Relaxed structures from a DFT study of Ta substituting for Ni at the Σ3 (112)[1-10] symmetric tilt grain boundary in CsCl-type NiAl

They can include metastable forms and reference structures, such as a clean host or a free molecule. Learned potentials proposed many of the starting structures, and made any amorphous part.

A periodic cell (Al64Ni63Ta), relaxed in r2SCAN:
128
Lattice="11.455 0 0 0 11.455 0 0 0 11.455" pbc="T T T"
Ni 2.855 0.003 0.001
Ni 5.726 0 0.001
Ta 11.454 0 0
Ni 2.89 2.891 0
Ni 5.727 2.881 0
Ni 8.562 2.892 0.001
Ni 11.449 2.861 -0.001
Ni 2.88 5.727 0
Ni 5.726 5.728 0.001
Ni 8.572 5.729 0.002
Ni 11.454 5.728 0.001
Ni 0.003 8.595 0.003
Ni 2.889 8.564 0.001
Ni 5.725 8.575 0.001
Ni 8.562 8.565 0.002
Ni 8.597 11.453 0
Al 4.309 1.436 1.437
Al 7.143 1.435 1.437
Al 1.434 4.311 1.436
Al 4.303 4.303 1.439
Al 7.15 4.304 1.439
Al 10.017 4.312 1.437
Al 1.435 7.143 1.438
Al 10.018 7.144 1.437
Al 4.302 7.152 1.44
Al 7.149 7.152 1.44
Al 4.309 10.02 1.437
Al 7.142 10.019 1.437
Al 1.508 1.515 1.51
Al 9.942 1.511 1.511
Al 1.51 9.943 1.512
Al 9.942 9.944 1.511
Ni 2.888 0.002 2.891
Ni 5.726 0.001 2.883
Ni 8.561 0 2.893
Ni 11.452 0.003 2.853
Ni 2.887 2.89 2.889
Ni 5.728 2.869 2.871
Ni 8.564 2.889 2.889
Ni 11.452 2.892 2.893
Ni 2.869 5.726 2.871
Ni 5.727 5.727 2.876
Ni 8.584 5.729 2.871
Ni 11.452 5.728 2.883
Ni 2.888 8.566 2.89
Ni 5.725 8.586 2.871
Ni 8.565 8.566 2.889
Ni 11.453 8.564 2.892
Al 1.434 1.435 4.311
Al 4.302 1.439 4.303
Al 7.151 1.439 4.305
Al 10.017 1.436 4.312
Al 1.436 4.303 4.305
Al 4.302 4.302 4.304
Al 7.151 4.303 4.304
Al 10.014 4.303 4.305
Al 1.437 7.152 4.304
Al 4.301 7.153 4.304
Al 7.15 7.152 4.304
Al 10.015 7.152 4.305
Al 1.434 10.021 4.311
Al 4.301 10.018 4.304
Al 7.15 10.017 4.304
Al 10.018 10.02 4.311
Ni 2.88 0.001 5.728
Ni 5.726 0 5.728
Ni 8.572 -0.001 5.729
Ni 11.454 0 5.728
Ni 2.869 2.869 5.729
Ni 5.727 2.874 5.729
Ni 8.585 2.87 5.73
Ni 11.453 2.881 5.729
Ni 2.873 5.726 5.728
Ni 5.726 5.728 5.728
Ni 8.579 5.729 5.729
Ni 11.454 5.728 5.728
Ni -0.001 8.575 5.728
Ni 2.867 8.586 5.727
Ni 5.725 8.582 5.727
Ni 8.583 8.587 5.728
Al 1.434 1.435 7.145
Al 10.018 1.435 7.146
Al 1.435 10.019 7.144
Al 10.018 10.02 7.145
Al 4.302 1.439 7.152
Al 7.151 1.438 7.153
Al 1.437 4.304 7.152
Al 4.302 4.303 7.153
Al 7.151 4.303 7.153
Al 10.014 4.304 7.153
Al 1.438 7.152 7.151
Al 4.301 7.152 7.152
Al 7.15 7.153 7.152
Al 10.016 7.153 7.152
Al 4.301 10.017 7.151
Al 7.15 10.017 7.153
Ni 2.891 0.001 8.563
Ni 5.726 0 8.574
Ni 8.563 -0.001 8.566
Ni -0.001 2.892 8.565
Ni 2.887 2.889 8.567
Ni 5.727 2.87 8.586
Ni 8.565 2.889 8.567
Ni -0.001 5.728 8.573
Ni 2.868 5.727 8.586
Ni 5.726 5.729 8.58
Ni 8.583 5.73 8.585
Ni 0 8.564 8.564
Ni 2.888 8.566 8.567
Ni 5.724 8.586 8.585
Ni 8.565 8.565 8.567
Ni 0 11.453 8.603
Al 1.51 1.512 9.946
Al 9.943 1.512 9.945
Al 1.51 9.944 9.945
Al 9.943 9.941 9.946
Al 4.31 1.436 10.019
Al 7.143 1.435 10.019
Al 1.434 4.312 10.02
Al 4.303 4.304 10.017
Al 7.15 4.304 10.016
Al 10.017 4.313 10.018
Al 1.435 7.143 10.019
Al 10.018 7.145 10.02
Al 4.302 7.151 10.017
Al 7.149 7.153 10.017
Al 4.309 10.021 10.02
Al 7.142 10.02 10.019

A periodic cell (Al88Ni87Ta), relaxed in r2SCAN with the first 24 atoms held:
176
Lattice="8.0999 4.9602 0 -8.0999 4.9602 0 0 0 25.9508" pbc="T T T"
Al -1.013 0.835 0
Ni -5.063 3.319 0
Ni -1.013 3.319 0
Ni 3.037 3.319 0
Al -5.063 5.794 0
Al -1.012 5.795 0
Al 3.037 5.795 0
Ni -1.012 8.279 0
Al -3.038 2.48 1.306
Al 1.012 2.48 1.306
Ni -7.088 4.926 1.26
Ni -3.038 4.926 1.26
Ni 1.012 4.926 1.26
Ni 5.063 4.926 1.26
Al -3.037 7.44 1.306
Al 1.012 7.44 1.306
Al -3.038 2.48 24.645
Al 1.012 2.48 24.645
Al -3.037 7.44 24.645
Al 1.012 7.44 24.645
Ni -7.088 4.926 24.691
Ni -3.038 4.926 24.691
Ni 1.012 4.926 24.691
Ni 5.063 4.926 24.691
Ni -1.013 1.646 2.349
Ni -5.064 6.607 2.348
Ni -1.012 6.606 2.349
Ni 3.038 6.606 2.348
Al -5.065 4.138 2.373
Al -1.011 4.138 2.374
Al 3.037 4.138 2.378
Al -1.012 9.098 2.379
Al -3.038 5.794 3.548
Al 1.01 0.835 3.555
Ni -3.037 3.329 3.561
Ni 1.011 3.331 3.576
Ni 5.062 3.327 3.58
Al 1.015 5.795 3.554
Al 5.062 5.79 3.552
Ni 1.013 8.293 3.575
Al -1.014 2.494 4.709
Al 3.034 2.496 4.713
Ni -5.065 4.98 4.709
Ni -1.011 4.981 4.709
Ni 3.038 4.98 4.726
Ni 7.085 4.979 4.725
Al -1.009 7.456 4.713
Al 3.038 7.454 4.708
Ni 1.006 1.691 5.875
Al -3.038 4.147 5.867
Al 1.011 4.161 5.897
Al 5.062 4.155 5.901
Ni -3.038 6.637 5.862
Ni 5.062 6.637 5.86
Ni 1.019 6.651 5.874
Al 1.014 9.122 5.897
Al -5.069 5.801 7.034
Al -1.006 5.801 7.034
Al -1.016 0.837 7.053
Ni -5.054 3.311 7.059
Ni -1.021 3.311 7.061
Ni 3.032 3.316 7.07
Al 3.041 5.798 7.053
Ni -1.006 8.277 7.07
Al -3.038 2.479 8.216
Al 1 2.51 8.232
Ni -7.083 4.989 8.225
Ni -3.038 4.951 8.153
Ni 1.008 4.989 8.225
Ni 5.063 4.952 8.245
Al -3.038 7.457 8.211
Al 1.026 7.471 8.231
Ni -1.019 1.659 9.383
Al -5.062 4.15 9.374
Al -1.013 4.151 9.375
Al 3.026 4.159 9.396
Ni -5.088 6.629 9.354
Ni -0.986 6.629 9.353
Ni 3.043 6.618 9.383
Al -1.001 9.12 9.395
Al -3.037 5.781 10.404
Al 1.018 0.856 10.575
Ni -3.037 3.305 10.558
Ni 5.063 3.309 10.596
Ni 0.977 3.364 10.622
Al 1.007 5.816 10.575
Al 5.062 5.782 10.572
Ni 1.048 8.324 10.621
Al 2.978 2.552 11.642
Al -0.954 7.512 11.641
Al -1.014 2.485 11.657
Ni -5.013 5.014 11.696
Ni -1.061 5.015 11.697
Ni 3.02 5.034 11.706
Ni 7.106 5.033 11.705
Al 3.038 7.446 11.657
Ni 0.994 1.67 12.974
Al -3.037 3.866 12.975
Al 5.062 4.12 12.975
Al 0.974 4.166 12.976
Ta -3.039 6.404 12.975
Ni 5.06 6.507 12.974
Ni 1.027 6.629 12.973
Al 1.05 9.126 12.975
Ni 3.019 5.031 14.243
Ni 7.104 5.032 14.242
Al -1.015 2.484 14.293
Al 2.976 2.55 14.31
Ni -5.013 5.013 14.252
Ni -1.063 5.012 14.253
Al 3.038 7.444 14.293
Al -0.954 7.51 14.309
Ni 0.976 3.363 15.329
Ni 1.047 8.323 15.328
Al 1.018 0.854 15.374
Ni -3.039 3.305 15.391
Ni 5.062 3.309 15.354
Al 1.006 5.815 15.374
Al 5.062 5.781 15.378
Al -3.038 5.781 15.547
Ni -1.019 1.658 16.567
Al -5.063 4.15 16.575
Al -1.014 4.15 16.575
Al 3.025 4.159 16.554
Ni -5.09 6.628 16.598
Ni -0.987 6.629 16.597
Ni 3.042 6.619 16.567
Al -1.001 9.119 16.554
Al -3.038 2.478 17.733
Al 0.999 2.51 17.719
Ni -7.083 4.989 17.726
Ni 1.008 4.988 17.726
Ni 5.062 4.951 17.706
Al -3.037 7.456 17.739
Al 1.025 7.47 17.719
Ni -3.038 4.95 17.797
Al -1.016 0.837 18.897
Ni -5.054 3.31 18.891
Ni -1.021 3.31 18.89
Ni 3.032 3.316 18.88
Al -5.069 5.801 18.917
Al -1.007 5.801 18.916
Al 3.041 5.797 18.897
Ni -1.006 8.276 18.88
Al 5.062 4.153 20.05
Ni 1.005 1.69 20.076
Al -3.038 4.146 20.083
Al 1.01 4.161 20.053
Ni -3.038 6.636 20.088
Ni 5.062 6.636 20.09
Ni 1.018 6.65 20.076
Al 1.014 9.121 20.053
Al -1.014 2.493 21.242
Al 3.034 2.495 21.237
Ni -5.065 4.98 21.241
Ni -1.011 4.979 21.241
Ni 3.038 4.978 21.224
Ni 7.085 4.979 21.224
Al -1.01 7.455 21.237
Al 3.038 7.453 21.242
Al 1.01 0.834 22.396
Ni -3.038 3.328 22.389
Ni 1.011 3.331 22.375
Ni 5.062 3.326 22.371
Al -3.038 5.793 22.403
Al 1.014 5.795 22.396
Al 5.062 5.789 22.399
Ni 1.013 8.291 22.375
Ni -1.013 1.646 23.603
Al -5.065 4.138 23.577
Al -1.011 4.138 23.577
Al 3.037 4.138 23.572
Ni -5.064 6.607 23.602
Ni -1.011 6.606 23.602
Ni 3.038 6.606 23.602
Al -1.013 9.097 23.572

A periodic cell (Al88Ni87Ta), relaxed in r2SCAN with the first 24 atoms held:
176
Lattice="8.0999 4.9602 0 -8.0999 4.9602 0 0 0 25.9508" pbc="T T T"
Al -1.013 0.835 0
Ni -5.063 3.319 0
Ni -1.013 3.319 0
Ni 3.037 3.319 0
Al -5.063 5.794 0
Al -1.012 5.795 0
Al 3.037 5.795 0
Ni -1.012 8.279 0
Al -3.038 2.48 1.306
Al 1.012 2.48 1.306
Ni -7.088 4.926 1.26
Ni -3.038 4.926 1.26
Ni 1.012 4.926 1.26
Ni 5.063 4.926 1.26
Al -3.037 7.44 1.306
Al 1.012 7.44 1.306
Al -3.038 2.48 24.645
Al 1.012 2.48 24.645
Al -3.037 7.44 24.645
Al 1.012 7.44 24.645
Ni -7.088 4.926 24.691
Ni -3.038 4.926 24.691
Ni 1.012 4.926 24.691
Ni 5.063 4.926 24.691
Ni -1.013 1.652 2.344
Ni -1.013 6.611 2.348
Al -5.063 4.145 2.379
Al -1.013 4.143 2.373
Al 3.037 4.145 2.379
Ni -5.063 6.614 2.351
Ni 3.037 6.614 2.351
Al -1.013 9.103 2.376
Al -3.04 5.802 3.55
Al 1.014 5.802 3.55
Al 1.012 0.842 3.554
Ni -3.035 3.338 3.569
Ni 1.009 3.338 3.569
Ni 5.06 3.339 3.575
Al 5.062 5.802 3.554
Ni 1.015 8.299 3.575
Al -1.013 2.505 4.705
Al 3.034 2.514 4.715
Ni -5.063 5 4.726
Ni -1.014 4.991 4.71
Ni 3.037 5 4.726
Ni 7.087 4.987 4.715
Al -1.013 7.469 4.708
Al 3.04 7.475 4.716
Ni 1.008 1.704 5.87
Al -3.037 4.174 5.884
Al 1.01 4.174 5.883
Al 5.06 4.175 5.894
Ni -3.038 6.663 5.859
Ni 1.012 6.662 5.86
Ni 5.066 6.664 5.87
Al 1.015 9.134 5.894
Al -1.013 0.849 7.03
Al -5.064 5.84 7.049
Al -1.013 5.821 7.029
Al 3.038 5.84 7.049
Ni -1.014 3.321 7.062
Ni -5.052 3.356 7.076
Ni 3.026 3.355 7.076
Ni -1.013 8.279 7.07
Al -3.033 2.533 8.234
Al 1.007 2.533 8.233
Ni -7.077 5.013 8.21
Ni -3.032 5.01 8.185
Ni 1.006 5.01 8.183
Ni 5.05 5.013 8.211
Al -3.047 7.496 8.216
Al 1.021 7.496 8.216
Ni -1.013 1.64 9.339
Al -1.013 4.151 9.348
Al -5.046 4.208 9.394
Al 3.019 4.208 9.394
Ni -1.013 6.622 9.362
Ni -5.095 6.689 9.393
Ni 3.068 6.689 9.394
Al -1.012 9.133 9.358
Al -3.097 5.889 10.51
Al 1.069 5.887 10.511
Al 1.018 0.882 10.566
Ni 5.03 3.414 10.566
Al 5.056 5.844 10.567
Ni 1.045 8.373 10.567
Ni -3.021 3.408 10.658
Ni 0.994 3.405 10.658
Al -1.014 2.394 11.629
Al -1.013 7.61 11.599
Al 3.04 2.545 11.671
Ni 7.087 5.013 11.671
Ni -5.07 5.063 11.729
Ni 3.044 5.061 11.729
Al 3.033 7.505 11.672
Ta -1.015 5.029 11.934
Ni 1.024 1.623 12.977
Al 5.05 4.126 12.97
Ni -3.066 6.579 12.961
Ni 1.036 6.578 12.961
Ni 5.044 6.583 12.978
Al 1.022 9.085 12.97
Al -3.208 4.074 13.092
Al 1.179 4.074 13.091
Al -1.014 2.512 14.246
Ni 7.085 4.994 14.201
Al -1.014 7.391 14.226
Al 3.045 2.431 14.306
Ni -5.104 4.953 14.307
Ni 3.075 4.954 14.306
Al 3.026 7.392 14.307
Ni -1.014 4.962 14.368
Ni 5.079 3.303 15.319
Ni 0.992 8.264 15.321
Al 0.988 0.816 15.374
Ni -3.046 3.287 15.403
Ni 1.018 3.286 15.403
Al -3.055 5.779 15.391
Al 1.027 5.779 15.391
Al 5.083 5.777 15.373
Ni -1.014 1.635 16.548
Al -1.014 9.08 16.52
Al -5.082 4.096 16.569
Al -1.013 4.109 16.621
Al 3.055 4.096 16.568
Ni -5.076 6.56 16.59
Ni -1.013 6.6 16.556
Ni 3.048 6.559 16.591
Al -3.034 2.454 17.74
Al 1.007 2.454 17.74
Ni -7.102 4.934 17.72
Ni -3.06 4.934 17.73
Ni 1.033 4.934 17.73
Ni 5.075 4.935 17.72
Al -3.037 7.42 17.708
Al 1.01 7.419 17.709
Ni -1.013 8.242 18.848
Al -1.014 0.81 18.894
Ni -5.069 3.267 18.88
Ni -1.013 3.28 18.904
Ni 3.043 3.268 18.88
Al -5.073 5.759 18.908
Al -1.013 5.771 18.894
Al 3.046 5.758 18.908
Al 5.067 4.127 20.049
Al 1.006 9.087 20.049
Ni 1.009 1.653 20.09
Al -3.042 4.129 20.057
Al 1.015 4.129 20.056
Ni -3.043 6.616 20.072
Ni 1.016 6.616 20.073
Ni 5.064 6.613 20.09
Al -1.014 2.475 21.246
Al 3.038 2.474 21.238
Ni -5.069 4.958 21.228
Ni -1.013 4.964 21.223
Ni 3.041 4.958 21.229
Ni 7.086 4.958 21.221
Al -1.013 7.437 21.223
Al 3.036 7.434 21.239
Al 1.009 0.82 22.4
Ni -3.042 3.319 22.379
Ni 1.016 3.318 22.379
Ni 5.064 3.319 22.375
Al -3.039 5.781 22.394
Al 1.013 5.781 22.395
Al 5.064 5.779 22.4
Ni 1.009 8.278 22.375
Ni -1.013 1.642 23.608
Al -5.064 4.131 23.573
Al -1.013 4.133 23.572
Al 3.038 4.132 23.573
Ni -5.062 6.6 23.604
Ni -1.013 6.602 23.595
Ni 3.037 6.6 23.603
Al -1.013 9.093 23.57

A periodic cell (Al88Ni87Ta), relaxed in r2SCAN with the first 24 atoms held:
176
Lattice="8.0999 4.9602 0 -8.0999 4.9602 0 0 0 25.9508" pbc="T T T"
Al -1.013 0.835 0
Ni -5.063 3.319 0
Ni -1.013 3.319 0
Ni 3.037 3.319 0
Al -5.063 5.794 0
Al -1.012 5.795 0
Al 3.037 5.795 0
Ni -1.012 8.279 0
Al -3.038 2.48 1.306
Al 1.012 2.48 1.306
Ni -7.088 4.926 1.26
Ni -3.038 4.926 1.26
Ni 1.012 4.926 1.26
Ni 5.063 4.926 1.26
Al -3.037 7.44 1.306
Al 1.012 7.44 1.306
Al -3.038 2.48 24.645
Al 1.012 2.48 24.645
Al -3.037 7.44 24.645
Al 1.012 7.44 24.645
Ni -7.088 4.926 24.691
Ni -3.038 4.926 24.691
Ni 1.012 4.926 24.691
Ni 5.063 4.926 24.691
Ni -5.063 6.604 2.341
Ni -1.013 6.603 2.341
Ni -1.014 1.647 2.35
Al -5.063 4.135 2.376
Al -1.013 4.134 2.377
Al 3.036 4.138 2.378
Ni 3.037 6.606 2.35
Al -1.011 9.098 2.378
Al -3.038 5.786 3.538
Al 1.012 0.832 3.552
Ni -3.037 3.324 3.57
Ni 1.007 3.329 3.578
Ni 5.062 3.328 3.571
Al 1.012 5.792 3.552
Al 5.062 5.792 3.56
Ni 1.018 8.29 3.578
Al -1.018 2.489 4.72
Al 3.033 2.491 4.699
Ni -5.055 4.977 4.713
Ni -1.021 4.977 4.715
Ni 3.033 4.976 4.725
Ni 7.091 4.975 4.725
Al 3.042 7.449 4.719
Al -1.009 7.451 4.698
Ni -3.039 6.627 5.835
Ni 1.015 1.682 5.868
Al -3.038 4.139 5.891
Al 0.999 4.157 5.896
Al 5.062 4.154 5.888
Ni 1.008 6.643 5.867
Ni 5.061 6.621 5.908
Al 1.025 9.117 5.895
Ni 3.021 3.308 7.032
Al -5.057 5.793 7.038
Al -1.02 5.793 7.039
Ni -0.996 8.269 7.03
Al -1.003 0.837 7.05
Ni -5.059 3.309 7.078
Ni -1.017 3.309 7.079
Al 3.026 5.797 7.051
Al -3.038 7.41 8.123
Al -3.039 2.486 8.241
Al 1.008 2.491 8.23
Ni -3.038 4.944 8.209
Ni 5.061 4.948 8.249
Ni -7.036 4.991 8.229
Ni 0.96 4.991 8.231
Al 1.015 7.451 8.23
Al 2.922 4.169 9.341
Al -0.9 9.128 9.341
Ni -0.995 1.662 9.385
Al -5.055 4.135 9.407
Al -1.022 4.135 9.407
Ni -5.05 6.615 9.395
Ni -1.028 6.614 9.396
Ni 3.017 6.623 9.385
Al 1.008 0.809 10.597
Ni 0.973 3.301 10.626
Ta 5.061 3.338 10.618
Al -3.038 5.687 10.601
Al 1.014 5.77 10.598
Al 5.061 5.923 10.588
Ni 1.049 8.26 10.627
Ni -3.039 3.321 10.655
Al 2.918 2.393 11.745
Al -1.013 2.45 11.697
Ni -5.071 4.929 11.729
Ni -1.006 4.928 11.731
Ni 3.062 4.946 11.718
Ni 7.063 4.945 11.717
Al -0.897 7.353 11.745
Al 3.035 7.412 11.697
Ni 0.97 1.635 13.004
Al -3.039 4.138 13.023
Al 1.006 4.132 12.998
Ni -3.04 6.611 12.981
Ni 1.051 6.593 13.003
Ni 5.059 6.625 13.005
Al 1.016 9.092 12.997
Al 5.063 4.157 13.133
Al -1.026 2.524 14.313
Al 3.043 2.518 14.34
Ni -5.068 5.041 14.253
Ni -1.011 5.043 14.254
Ni 3.009 5.036 14.268
Ni 7.113 5.038 14.267
Al -1.021 7.479 14.341
Al 3.047 7.484 14.313
Al 1.017 0.865 15.399
Ni -3.039 3.349 15.389
Ni 5.06 3.346 15.427
Ni 1.005 3.36 15.352
Al -3.039 5.816 15.383
Al 1.005 5.825 15.399
Al 5.062 5.819 15.397
Ni 1.017 8.321 15.352
Ni -1.011 1.674 16.587
Al -5.065 4.169 16.562
Al -1.013 4.17 16.562
Al 3.029 4.172 16.574
Ni -5.058 6.625 16.596
Ni -1.019 6.625 16.595
Ni 3.033 6.633 16.586
Al -1.006 9.132 16.573
Al -3.039 2.5 17.73
Al 1.013 2.511 17.725
Ni -7.084 4.989 17.741
Ni -3.038 4.977 17.735
Ni 1.009 4.989 17.741
Ni 5.062 4.977 17.744
Al -3.038 7.459 17.747
Al 1.01 7.471 17.724
Al -1.011 0.843 18.91
Ni -5.064 3.315 18.875
Ni -1.013 3.315 18.876
Ni 3.034 3.315 18.889
Al -5.062 5.801 18.914
Al -1.014 5.802 18.913
Al 3.034 5.804 18.91
Ni -1.01 8.275 18.888
Ni 1.013 1.69 20.085
Al -3.039 4.156 20.058
Al 1.009 4.161 20.059
Al 5.062 4.156 20.062
Ni -3.038 6.641 20.09
Ni 1.01 6.65 20.085
Ni 5.062 6.641 20.08
Al 1.014 9.121 20.059
Al -1.014 2.498 21.238
Al 3.037 2.498 21.243
Ni -5.062 4.982 21.234
Ni -1.016 4.981 21.234
Ni 3.036 4.982 21.232
Ni 7.087 4.982 21.232
Al -1.013 7.458 21.243
Al 3.037 7.458 21.238
Al 1.013 0.836 22.399
Ni -3.038 3.331 22.377
Ni 1.011 3.333 22.377
Ni 5.062 3.332 22.38
Al -3.039 5.793 22.402
Al 1.012 5.796 22.399
Al 5.062 5.795 22.399
Ni 1.013 8.293 22.377
Ni -1.013 1.648 23.603
Al -5.063 4.139 23.575
Al -1.014 4.139 23.575
Al 3.037 4.14 23.575
Ni -5.063 6.609 23.605
Ni -1.013 6.609 23.604
Ni 3.037 6.609 23.602
Al -1.012 9.1 23.574

A periodic cell (Al88Ni87Ta), relaxed in r2SCAN with the first 24 atoms held:
176
Lattice="8.0999 4.9602 0 -8.0999 4.9602 0 0 0 25.9508" pbc="T T T"
Al -1.013 0.835 0
Ni -5.063 3.319 0
Ni -1.013 3.319 0
Ni 3.037 3.319 0
Al -5.063 5.794 0
Al -1.012 5.795 0
Al 3.037 5.795 0
Ni -1.012 8.279 0
Al -3.038 2.48 1.306
Al 1.012 2.48 1.306
Ni -7.088 4.926 1.26
Ni -3.038 4.926 1.26
Ni 1.012 4.926 1.26
Ni 5.063 4.926 1.26
Al -3.037 7.44 1.306
Al 1.012 7.44 1.306
Al -3.038 2.48 24.645
Al 1.012 2.48 24.645
Al -3.037 7.44 24.645
Al 1.012 7.44 24.645
Ni -7.088 4.926 24.691
Ni -3.038 4.926 24.691
Ni 1.012 4.926 24.691
Ni 5.063 4.926 24.691
Ni -1.013 1.644 2.342
Ni -1.013 6.606 2.344
Al -5.063 4.144 2.378
Al -1.013 4.131 2.354
Al 3.038 4.144 2.377
Ni -5.068 6.614 2.356
Ni 3.042 6.614 2.355
Al -1.012 9.103 2.385
Al -3.044 5.801 3.541
Al 1.018 5.802 3.541
Al 1.005 0.838 3.559
Ni -3.028 3.337 3.566
Ni 1.003 3.338 3.567
Ni 5.057 3.338 3.578
Al 5.069 5.798 3.559
Ni 1.018 8.297 3.579
Al -1.013 2.491 4.712
Al 3.023 2.512 4.714
Ni -5.06 4.998 4.72
Ni -1.014 4.97 4.656
Ni 3.034 4.998 4.72
Al -1.013 7.468 4.699
Al 3.051 7.473 4.713
Ni 7.087 4.971 4.762
Ni -3.056 6.659 5.84
Ni 1.031 6.66 5.839
Ni 1.007 1.697 5.881
Al -3.031 4.164 5.882
Al 1.005 4.164 5.883
Al 5.051 4.174 5.899
Ni 5.066 6.657 5.881
Al 1.024 9.135 5.899
Al -1.013 5.758 6.893
Al -1.013 0.845 7.065
Ni -1.013 3.299 7.078
Ni -5.005 3.358 7.08
Ni 2.979 3.358 7.081
Al -5.068 5.819 7.053
Al 3.041 5.82 7.053
Ni -1.013 8.269 7.092
Ni -7.069 5.008 8.234
Ni -3.017 5.006 8.228
Ni 0.991 5.005 8.229
Ni 5.043 5.008 8.234
Al -3.164 7.516 8.184
Al 1.138 7.516 8.184
Al -3.036 2.505 8.255
Al 1.01 2.504 8.255
Ta -1.013 6.607 9.345
Ni -1.013 1.651 9.421
Al -1.012 4.024 9.447
Al -5.049 4.147 9.425
Al 3.023 4.146 9.425
Ni -5.091 6.605 9.418
Ni 3.064 6.604 9.418
Al -1.013 9.21 9.438
Al 1.01 0.82 10.619
Ni 5.068 3.301 10.627
Al 5.064 5.782 10.619
Ni 1.007 8.259 10.628
Ni -3.055 3.282 10.664
Ni 1.03 3.28 10.665
Al -3.116 5.748 10.68
Al 1.089 5.746 10.679
Al -1.013 2.493 11.721
Al 3.043 2.461 11.71
Ni -5.102 4.953 11.737
Ni -1.014 5.011 11.732
Ni 3.076 4.953 11.736
Al 3.03 7.422 11.71
Ni 7.087 5.036 11.767
Al -1.014 7.489 11.795
Ni 1.013 1.632 13.012
Al -3.041 4.114 13.016
Al 1.014 4.114 13.016
Al 5.055 4.116 13.015
Ni 5.058 6.593 13.013
Al 1.018 9.076 13.016
Ni -3.041 6.591 13.056
Ni 1.011 6.591 13.053
Al -1.014 2.471 14.32
Al 3.034 2.484 14.319
Ni -5.064 4.996 14.277
Ni -1.014 4.983 14.262
Ni 3.037 4.995 14.276
Ni 7.087 4.983 14.258
Al 3.038 7.444 14.318
Al -1.014 7.431 14.354
Al 1.009 0.82 15.39
Ni -3.035 3.31 15.367
Ni 1.008 3.311 15.367
Ni 5.058 3.315 15.377
Al -3.037 5.777 15.402
Al 1.011 5.778 15.402
Al 5.064 5.78 15.389
Ni 1.015 8.276 15.377
Ni -1.014 1.635 16.591
Al -5.062 4.131 16.568
Al -1.013 4.13 16.567
Al 3.035 4.132 16.568
Ni -5.066 6.593 16.586
Ni -1.014 6.592 16.601
Ni 3.038 6.593 16.585
Al -1.013 9.095 16.569
Al -3.038 2.473 17.727
Al 1.011 2.473 17.727
Ni -7.087 4.949 17.738
Ni -3.037 4.947 17.741
Ni 1.01 4.947 17.741
Ni 5.06 4.949 17.738
Al -3.04 7.432 17.732
Al 1.014 7.432 17.732
Al -1.013 0.816 18.909
Ni -5.061 3.287 18.881
Ni -1.013 3.288 18.884
Ni 3.035 3.287 18.881
Al -5.062 5.776 18.91
Al -1.014 5.776 18.915
Al 3.036 5.776 18.909
Ni -1.013 8.249 18.881
Ni 1.012 1.665 20.084
Al -3.039 4.139 20.061
Al 1.012 4.138 20.061
Al 5.061 4.138 20.059
Ni -3.041 6.627 20.089
Ni 1.014 6.627 20.089
Ni 5.061 6.626 20.083
Al 1.013 9.098 20.059
Al -1.013 2.482 21.241
Al 3.036 2.484 21.241
Ni -5.064 4.969 21.234
Ni -1.014 4.966 21.234
Ni 3.037 4.969 21.234
Ni 7.086 4.967 21.23
Al -1.013 7.443 21.241
Al 3.038 7.444 21.241
Al 1.011 0.826 22.4
Ni -3.038 3.323 22.379
Ni 1.012 3.323 22.379
Ni 5.061 3.324 22.378
Al -3.038 5.786 22.401
Al 1.012 5.786 22.401
Al 5.062 5.786 22.4
Ni 1.013 8.283 22.378
Ni -1.013 1.644 23.603
Al -5.063 4.135 23.575
Al -1.013 4.135 23.576
Al 3.037 4.135 23.575
Ni -5.063 6.604 23.605
Ni -1.012 6.604 23.604
Ni 3.037 6.604 23.605
Al -1.013 9.095 23.574
